Relaxed structures from a DFT study of interstitial Si in Si (Fd-3m)

They can include metastable forms, forms that only their symmetry keeps from distorting, and reference structures, such as a clean host or a free molecule. Many lattices were held, and may come from another functional. Learned potentials proposed many of the starting structures, and made any amorphous part.

A supercell with the defect (65 Si atoms), relaxed in r2SCAN:
65
Lattice="10.8884 0 0 0 0 10.8885 0 -10.8885 0" pbc="T T T"
Si 0.137 -1.357 0.192
Si 6.097 -10.192 0.682
Si 3.408 -7.485 0.684
Si 8.841 -7.468 0.686
Si 0.704 -4.792 0.66
Si 6.137 -4.745 0.654
Si 3.393 -2.032 0.698
Si 0.748 -10.118 0.816
Si 8.746 -2.07 0.778
Si 2.05 -6.13 2.043
Si 7.497 -6.087 2.03
Si 4.775 -3.397 2.025
Si 10.285 -3.382 2.025
Si 4.765 -8.829 2.053
Si 10.181 -8.813 2.071
Si 2.11 -0.641 2.111
Si 7.454 -0.617 2.072
Si 8.845 -10.193 3.43
Si 0.685 -7.491 3.408
Si 6.139 -7.459 3.387
Si 3.412 -4.757 3.396
Si 8.874 -4.745 3.39
Si 6.122 -2.052 3.406
Si 0.716 -2.026 3.428
Si 3.447 -10.193 3.462
Si 10.214 -6.14 4.744
Si 2.046 -8.846 4.779
Si 7.473 -8.828 4.76
Si 4.769 -6.119 4.757
Si 2.049 -3.415 4.771
Si 7.503 -3.398 4.752
Si 4.754 -0.694 4.776
Si 10.207 -0.688 4.769
Si 0.669 -10.214 6.128
Si 6.067 -10.191 6.081
Si 3.4 -7.478 6.126
Si 8.843 -7.483 6.118
Si 0.683 -4.811 6.098
Si 6.13 -4.756 6.114
Si 3.383 -2.058 6.145
Si 8.829 -2.032 6.134
Si 10.206 -3.441 7.433
Si 7.419 -0.639 7.419
Si 4.747 -8.843 7.48
Si 10.212 -8.844 7.477
Si 2.045 -6.136 7.484
Si 7.484 -6.128 7.476
Si 4.757 -3.413 7.479
Si 2.025 -0.672 7.502
Si 8.713 -10.114 8.78
Si 0.683 -7.501 8.847
Si 6.119 -7.488 8.841
Si 3.43 -4.81 8.847
Si 8.868 -4.791 8.823
Si 0.726 -2.165 8.8
Si 6.101 -2.024 8.811
Si 3.4 -10.215 8.857
Si 9.34 -1.351 9.394
Si 7.501 -3.384 10.13
Si 2.05 -8.848 10.205
Si 7.455 -8.811 10.234
Si 4.783 -6.14 10.203
Si 10.218 -6.142 10.198
Si 2.092 -3.44 10.21
Si 4.759 -0.688 10.209

A supercell with the defect (65 Si atoms), relaxed in HSE06:
65
Lattice="10.8884 0 0 0 0 10.8885 0 -10.8885 0" pbc="T T T"
Si 0.145 -1.371 0.189
Si 6.097 -10.192 0.682
Si 3.405 -7.487 0.684
Si 8.841 -7.467 0.686
Si 0.702 -4.787 0.66
Si 6.131 -4.749 0.656
Si 3.39 -2.027 0.698
Si 0.744 -10.124 0.814
Si 8.745 -2.079 0.78
Si 2.05 -6.128 2.041
Si 7.496 -6.087 2.031
Si 4.773 -3.394 2.024
Si 10.28 -3.389 2.033
Si 4.765 -8.829 2.054
Si 10.181 -8.813 2.07
Si 2.112 -0.634 2.114
Si 7.456 -0.617 2.07
Si 8.845 -10.192 3.43
Si 0.686 -7.491 3.406
Si 6.138 -7.458 3.388
Si 3.411 -4.754 3.395
Si 8.872 -4.749 3.395
Si 6.123 -2.051 3.405
Si 0.715 -2.023 3.423
Si 3.449 -10.19 3.466
Si 10.213 -6.143 4.745
Si 2.046 -8.843 4.78
Si 7.473 -8.827 4.76
Si 4.768 -6.116 4.757
Si 2.047 -3.412 4.77
Si 7.503 -3.396 4.753
Si 4.756 -0.695 4.775
Si 10.207 -0.687 4.768
Si 0.668 -10.212 6.128
Si 6.064 -10.189 6.08
Si 3.399 -7.475 6.126
Si 8.843 -7.485 6.121
Si 0.681 -4.811 6.097
Si 6.13 -4.754 6.115
Si 3.385 -2.058 6.144
Si 8.829 -2.028 6.136
Si 10.204 -3.44 7.432
Si 7.417 -0.632 7.417
Si 4.746 -8.841 7.48
Si 10.21 -8.846 7.48
Si 2.045 -6.133 7.485
Si 7.486 -6.126 7.476
Si 4.759 -3.411 7.481
Si 2.029 -0.668 7.497
Si 8.717 -10.12 8.784
Si 0.683 -7.5 8.846
Si 6.121 -7.488 8.84
Si 3.432 -4.81 8.849
Si 8.868 -4.786 8.826
Si 0.738 -2.17 8.788
Si 6.107 -2.022 8.813
Si 3.401 -10.213 8.857
Si 9.343 -1.367 9.386
Si 7.494 -3.39 10.136
Si 2.048 -8.849 10.206
Si 7.456 -8.812 10.234
Si 4.782 -6.144 10.205
Si 10.219 -6.139 10.197
Si 2.094 -3.439 10.212
Si 4.76 -0.687 10.208

A supercell with the defect (65 Si atoms), relaxed in PBEsol:
65
Lattice="10.8884 0 0 0 0 10.8885 0 -10.8885 0" pbc="T T T"
Si 0.151 -1.416 0.218
Si 6.091 -10.19 0.682
Si 3.402 -7.484 0.685
Si 8.837 -7.461 0.69
Si 0.704 -4.793 0.654
Si 6.136 -4.738 0.65
Si 3.383 -2.024 0.7
Si 0.718 -10.131 0.789
Si 8.737 -2.051 0.789
Si 2.049 -6.127 2.043
Si 7.494 -6.077 2.031
Si 4.771 -3.391 2.02
Si 10.288 -3.38 2.021
Si 4.763 -8.824 2.053
Si 10.175 -8.813 2.068
Si 2.103 -0.624 2.104
Si 7.443 -0.603 2.085
Si 8.846 -10.191 3.437
Si 0.687 -7.495 3.402
Si 6.141 -7.455 3.385
Si 3.414 -4.754 3.394
Si 8.878 -4.741 3.39
Si 6.121 -2.056 3.408
Si 0.72 -2.022 3.42
Si 3.45 -10.188 3.465
Si 10.213 -6.147 4.74
Si 2.048 -8.842 4.781
Si 7.474 -8.823 4.762
Si 4.77 -6.116 4.755
Si 2.05 -3.411 4.768
Si 7.508 -3.394 4.755
Si 4.752 -0.7 4.777
Si 10.209 -0.692 4.768
Si 0.669 -10.214 6.124
Si 6.062 -10.186 6.078
Si 3.4 -7.471 6.125
Si 8.842 -7.484 6.124
Si 0.683 -4.813 6.092
Si 6.131 -4.754 6.113
Si 3.379 -2.059 6.148
Si 8.827 -2.025 6.143
Si 10.206 -3.442 7.429
Si 7.424 -0.623 7.424
Si 4.746 -8.838 7.478
Si 10.212 -8.85 7.481
Si 2.046 -6.13 7.484
Si 7.485 -6.126 7.477
Si 4.759 -3.41 7.479
Si 2.026 -0.665 7.501
Si 8.74 -10.131 8.809
Si 0.687 -7.502 8.842
Si 6.126 -7.493 8.84
Si 3.437 -4.812 8.848
Si 8.875 -4.793 8.823
Si 0.731 -2.164 8.797
Si 6.108 -2.02 8.807
Si 3.405 -10.214 8.857
Si 9.311 -1.416 9.376
Si 7.506 -3.381 10.126
Si 2.048 -8.852 10.204
Si 7.46 -8.813 10.239
Si 4.788 -6.146 10.205
Si 10.221 -6.148 10.196
Si 2.098 -3.441 10.211
Si 4.76 -0.692 10.208

A supercell with the defect (65 Si atoms), relaxed in RPBE:
65
Lattice="10.8884 0 0 0 0 10.8885 0 -10.8885 0" pbc="T T T"
Si 0.153 -1.407 0.211
Si 6.094 -10.19 0.682
Si 3.404 -7.485 0.684
Si 8.838 -7.464 0.688
Si 0.703 -4.792 0.657
Si 6.135 -4.741 0.653
Si 3.386 -2.026 0.699
Si 0.723 -10.127 0.791
Si 8.74 -2.06 0.785
Si 2.05 -6.128 2.043
Si 7.495 -6.08 2.031
Si 4.772 -3.393 2.023
Si 10.285 -3.383 2.025
Si 4.764 -8.825 2.054
Si 10.177 -8.813 2.068
Si 2.103 -0.627 2.104
Si 7.447 -0.609 2.08
Si 8.845 -10.191 3.433
Si 0.686 -7.493 3.403
Si 6.14 -7.455 3.387
Si 3.413 -4.754 3.395
Si 8.875 -4.743 3.391
Si 6.12 -2.053 3.408
Si 0.718 -2.021 3.421
Si 3.448 -10.188 3.463
Si 10.213 -6.144 4.742
Si 2.047 -8.842 4.78
Si 7.474 -8.825 4.761
Si 4.769 -6.116 4.757
Si 2.049 -3.411 4.768
Si 7.505 -3.395 4.754
Si 4.752 -0.697 4.777
Si 10.208 -0.69 4.769
Si 0.669 -10.213 6.125
Si 6.065 -10.186 6.08
Si 3.4 -7.473 6.125
Si 8.844 -7.485 6.122
Si 0.683 -4.81 6.094
Si 6.131 -4.754 6.114
Si 3.381 -2.058 6.146
Si 8.827 -2.027 6.139
Si 10.205 -3.44 7.431
Si 7.424 -0.627 7.424
Si 4.746 -8.839 7.48
Si 10.213 -8.849 7.481
Si 2.046 -6.13 7.484
Si 7.485 -6.127 7.477
Si 4.759 -3.41 7.48
Si 2.027 -0.666 7.5
Si 8.738 -10.129 8.804
Si 0.686 -7.5 8.843
Si 6.125 -7.492 8.841
Si 3.435 -4.81 8.848
Si 8.871 -4.792 8.824
Si 0.733 -2.163 8.794
Si 6.106 -2.02 8.81
Si 3.404 -10.213 8.857
Si 9.317 -1.409 9.374
Si 7.501 -3.384 10.13
Si 2.047 -8.85 10.204
Si 7.46 -8.815 10.237
Si 4.786 -6.145 10.206
Si 10.22 -6.145 10.197
Si 2.095 -3.44 10.212
Si 4.759 -0.69 10.209
